Relaxed structures: Im-3m Cs(111) on P6/mmm ThIr5(0001)

1 cell of Cs(111) on 3 of ThIr5(0001), with [1-10] along [1-100]; the film is strained by +5.0% and +5.0% in the plane and −3.1% along its normal. The learned potential PET-MAD placed the film on the substrate, for up to three pairs of terminations. DFT then relaxed up to 6 Å on each side of the interface, with the rest of the substrate held and the rest of the film rigid, and the same atoms of each slab alone.

The interface (Cs7Ir45Th9), relaxed in r2SCAN+rVV10:
61
Lattice="0 9.1471 0 -7.9216 -4.5735 0 0 0 35.84" pbc="T T F"
Ir -5.217 -2.668 6.891
Ir -7.86 -1.907 6.891
Ir -7.858 1.905 6.891
Ir -2.576 1.905 6.891
Ir -5.219 2.666 6.891
Ir -2.579 7.24 6.891
Th -5.274 -0.004 7.266
Th -7.914 4.569 7.266
Th -2.633 4.569 7.266
Ir -2.802 -0.001 9.003
Ir -5.443 4.572 9.003
Ir -0.162 4.572 9.003
Ir -6.463 -2.101 9.157
Ir -6.463 2.098 9.156
Ir -1.181 2.098 9.156
Ir -3.823 2.472 9.157
Ir -3.822 6.671 9.156
Ir -1.182 7.046 9.157
Ir -7.906 -1.452 11.225
Ir -2.625 -1.452 11.225
Ir -7.907 1.447 11.226
Ir -2.626 1.447 11.226
Ir -5.266 3.121 11.225
Ir -5.267 6.02 11.226
Th -5.259 -0.011 11.508
Th -7.899 4.563 11.508
Th -2.618 4.563 11.508
Ir -6.531 -2.216 13.367
Ir -6.537 2.22 13.433
Ir -1.248 2.208 13.415
Ir -3.892 2.359 13.365
Ir -3.894 6.776 13.39
Ir -1.257 6.928 13.374
Ir -2.697 -0.005 13.514
Ir -5.338 4.585 13.507
Ir -0.068 4.561 13.505
Ir -5.277 -2.913 15.598
Ir -7.809 -1.657 15.582
Ir -2.655 1.635 15.564
Ir -5.162 3.023 15.569
Ir -0.069 6.148 15.561
Ir -2.65 7.476 15.572
Th -5.269 0.049 15.722
Th 0.001 9.105 15.698
Th -2.601 4.555 15.793
Ir -7.812 -0.002 17.646
Ir -2.649 -0.007 17.597
Ir -6.598 2.303 17.638
Ir -1.245 2.156 17.713
Ir -3.899 2.35 17.732
Ir -5.369 4.562 17.677
Ir -1.335 6.803 17.72
Ir -6.587 -2.309 17.788
Ir -3.983 -2.195 17.776
Cs -5.274 0.22 20.148
Cs -2.434 4.493 20.114
Cs -0.177 8.977 20.137
Cs -5.405 6.019 22.759
Cs -2.767 1.446 24.675
Cs -0.132 6.015 26.248
Cs -5.407 -3.118 27.76

The strained slab of Im-3m Cs(111) alone (Cs7), relaxed in r2SCAN+rVV10:
7
Lattice="0 9.1471 0 -7.9216 -4.5735 0 0 0 23.04" pbc="T T F"
Cs -4.61 5.344 6.537
Cs -1.975 0.752 8.117
Cs -7.253 0.758 9.714
Cs -4.615 5.329 11.502
Cs -1.977 0.756 13.418
Cs -7.264 0.752 14.991
Cs -4.617 5.34 16.503

The interface (Cs7Ir45Th9), relaxed in r2SCAN+rVV10:
61
Lattice="0 9.1471 0 -7.9216 -4.5735 0 0 0 35.84" pbc="T T F"
Ir -6.631 -2.336 6.794
Ir -3.982 -2.245 6.795
Ir -7.873 0.003 6.794
Ir -2.592 0.002 6.794
Ir -3.99 2.238 6.794
Ir -6.622 2.328 6.795
Ir -1.341 2.328 6.795
Ir -5.233 4.576 6.794
Ir -1.35 6.811 6.794
Ir -2.641 -1.524 8.885
Th -5.275 -0.006 8.904
Ir -7.92 1.521 8.884
Ir -2.639 1.521 8.884
Ir -5.282 3.05 8.885
Ir -0.001 3.05 8.885
Th -7.916 4.567 8.904
Th -2.635 4.567 8.904
Ir -5.28 6.094 8.884
Ir -6.72 -2.49 11.039
Ir -4.078 -2.078 11.042
Ir -7.687 0.003 11.044
Ir -2.406 0.003 11.044
Ir -4.079 2.084 11.039
Ir -6.719 2.495 11.042
Ir -1.438 2.495 11.042
Ir -5.046 4.576 11.044
Ir -1.439 6.657 11.039
Th -5.277 0.007 13.07
Th -7.918 4.575 13.077
Th -2.64 4.574 13.065
Ir -5.41 -2.982 13.236
Ir -7.801 -1.608 13.236
Ir -2.76 1.581 13.234
Ir -5.169 2.971 13.233
Ir -0.131 6.16 13.236
Ir -2.522 7.541 13.237
Ir -3.979 -2.237 15.3
Ir -7.868 0.007 15.297
Ir -2.582 0.008 15.306
Ir -6.622 2.34 15.301
Ir -1.337 2.331 15.3
Ir -5.232 4.582 15.297
Ir -6.608 -2.299 15.545
Ir -3.968 2.273 15.527
Ir -1.326 6.849 15.541
Th -5.265 0.021 17.041
Th -2.639 4.575 17.035
Th -7.917 -4.559 17.08
Ir -3.005 -1.294 17.627
Ir -7.538 1.321 17.617
Ir -2.257 1.333 17.63
Ir -5.645 3.285 17.617
Ir -0.362 3.285 17.623
Ir -4.894 5.902 17.619
Cs -6.491 -2.151 20.423
Cs -4.025 2.334 20.448
Cs -1.352 6.692 20.377
Cs -1.104 0.262 23.997
Cs -6.388 0.263 25.913
Cs -3.753 4.832 27.486
Cs -1.107 0.273 28.998
